Relaxed structures: I41/amd HfSiO4(110) on C2/m Ga2O3(100)

2 cells of HfSiO4(110) on 3 of Ga2O3(100), with [001] along [001]; the film is strained by −1.7% and −2.6% in the plane and +2.5% along its normal. The learned potential PET-MAD placed the film on the substrate, for up to three pairs of terminations. DFT then relaxed up to 6 Å on each side of the interface, with the rest of the substrate held and the rest of the film rigid, and the same atoms of each slab alone.

The strained slab of I41/amd HfSiO4(110) alone (16 Hf, 64 O and 16 Si atoms), relaxed in r2SCAN+rVV10:
96
Lattice="0 5.807 0 -9.119 0 0 0 0 32" pbc="T T F"
O -7.709 1.296 6.723
O -4.421 1.639 6.719
O -3.149 4.2 6.723
O -8.981 4.542 6.718
Si -8.348 0.016 7.507
Si -3.788 2.919 7.507
Hf -3.788 0.016 7.78
Hf -8.348 2.919 7.78
O -0.184 0.982 8.472
O -2.84 1.954 8.478
O -4.743 3.885 8.471
O -7.399 4.858 8.478
O -5.191 0.417 9.221
O -6.948 2.518 9.225
O -0.632 3.321 9.221
O -2.389 5.421 9.225
Hf -1.509 1.468 10.041
Hf -6.068 4.371 10.041
Si -6.068 1.468 10.078
Si -1.509 4.371 10.078
O -6.921 0.42 10.941
O -5.212 2.515 10.937
O -2.362 3.324 10.941
O -0.652 5.419 10.937
O -2.933 1.061 11.557
O -0.08 1.875 11.554
O -7.493 3.964 11.557
O -4.64 4.779 11.554
Hf -8.348 0.015 12.44
Si -3.788 0.017 12.435
Si -8.348 2.92 12.435
Hf -3.789 2.919 12.44
O -4.614 1.071 13.326
O -7.527 1.865 13.331
O -0.054 3.974 13.326
O -2.968 4.769 13.331
O -0.689 0.414 13.92
O -2.334 2.523 13.925
O -5.248 3.318 13.92
O -6.893 5.427 13.925
Hf -6.067 1.47 14.81
Si -1.51 1.469 14.816
Si -6.069 4.372 14.816
Hf -1.508 4.373 14.81
O -2.351 0.418 15.7
O -0.664 2.518 15.697
O -6.91 3.321 15.7
O -5.224 5.422 15.697
O -7.502 1.067 16.307
O -4.629 1.869 16.303
O -2.942 3.97 16.307
O -0.07 4.773 16.303
Si -8.348 0.017 17.187
Hf -3.789 0.015 17.192
Hf -8.348 2.919 17.192
Si -3.788 2.92 17.187
O -0.054 1.071 18.078
O -2.968 1.865 18.082
O -4.614 3.974 18.078
O -7.527 4.769 18.082
O -5.248 0.414 18.672
O -6.893 2.523 18.676
O -0.689 3.318 18.672
O -2.334 5.427 18.676
Si -6.069 1.469 19.567
Hf -1.508 1.47 19.562
Hf -6.067 4.373 19.562
Si -1.51 4.372 19.567
O -6.92 0.426 20.448
O -5.216 2.51 20.447
O -2.361 3.33 20.448
O -0.656 5.414 20.447
O -2.935 1.066 21.065
O -0.08 1.871 21.063
O -7.494 3.969 21.065
O -4.64 4.774 21.063
Si -3.788 0.017 21.923
Si -8.347 2.92 21.923
Hf -8.348 0.016 21.967
Hf -3.788 2.919 21.967
O -4.668 1.062 22.781
O -7.468 1.874 22.783
O -0.109 3.966 22.781
O -2.909 4.777 22.783
O -0.557 0.508 23.526
O -2.463 2.429 23.528
O -5.117 3.412 23.526
O -7.023 5.332 23.528
Hf -6.068 1.468 24.218
Hf -1.508 4.371 24.218
Si -1.509 1.468 24.502
Si -6.069 4.372 24.502
O -2.124 0.182 25.299
O -0.893 2.754 25.297
O -6.683 3.086 25.299
O -5.452 5.657 25.297
